Relaxed structures: Ta5Ga2C3

In Ta5Ga2C3, every Ga atom was replaced by Al or Sn. Each began in the structure of Ta5Ga2C3, and the atoms and the lattice relaxed within its symmetry.

Ta5Ga2C3 (R-3m), relaxed in PBEsol (VASP):
{"group": "R-3m", "cell": {"a": 3.085, "c": 48.668}, "sites": [["C", "3b", 0, 0, 0.5], ["C", "6c", 0, 0, 0.3602], ["Ga", "6c", 0, 0, 0.097], ["Ta", "3a", 0, 0, 0], ["Ta", "6c", 0, 0, 0.192], ["Ta", "6c", 0, 0, 0.2808]]}

Ta5Al2C3 (R-3m), relaxed in r2SCAN (VASP):
{"group": "R-3m", "cell": {"a": 3.086, "c": 49.718}, "sites": [["Al", "6c", 0, 0, 0.0967], ["C", "3b", 0, 0, 0.5], ["C", "6c", 0, 0, 0.3597], ["Ta", "3a", 0, 0, 0], ["Ta", "6c", 0, 0, 0.1919], ["Ta", "6c", 0, 0, 0.2814]]}

Ta5Sn2C3 (R-3m), relaxed in PBEsol (VASP):
{"group": "R-3m", "cell": {"a": 3.172, "c": 49.731}, "sites": [["C", "3b", 0, 0, 0.5], ["C", "6c", 0, 0, 0.3593], ["Sn", "6c", 0, 0, 0.0965], ["Ta", "3a", 0, 0, 0], ["Ta", "6c", 0, 0, 0.1901], ["Ta", "6c", 0, 0, 0.2837]]}

Ta5Al2C3 (R-3m), held on the lattice of Ta5Ga2C3, relaxed in r2SCAN (VASP):
{"group": "R-3m", "cell": {"a": 3.1, "c": 48.905}, "sites": [["Al", "6c", 0, 0, 0.0968], ["C", "3b", 0, 0, 0.5], ["C", "6c", 0, 0, 0.3599], ["Ta", "3a", 0, 0, 0], ["Ta", "6c", 0, 0, 0.192], ["Ta", "6c", 0, 0, 0.2811]]}

Ta5Al2C3 (R-3m), held on the lattice of Ta5Ga2C3, relaxed in PBEsol (VASP):
{"group": "R-3m", "cell": {"a": 3.085, "c": 48.668}, "sites": [["Al", "6c", 0, 0, 0.0968], ["C", "3b", 0, 0, 0.5], ["C", "6c", 0, 0, 0.36], ["Ta", "3a", 0, 0, 0], ["Ta", "6c", 0, 0, 0.1919], ["Ta", "6c", 0, 0, 0.2812]]}
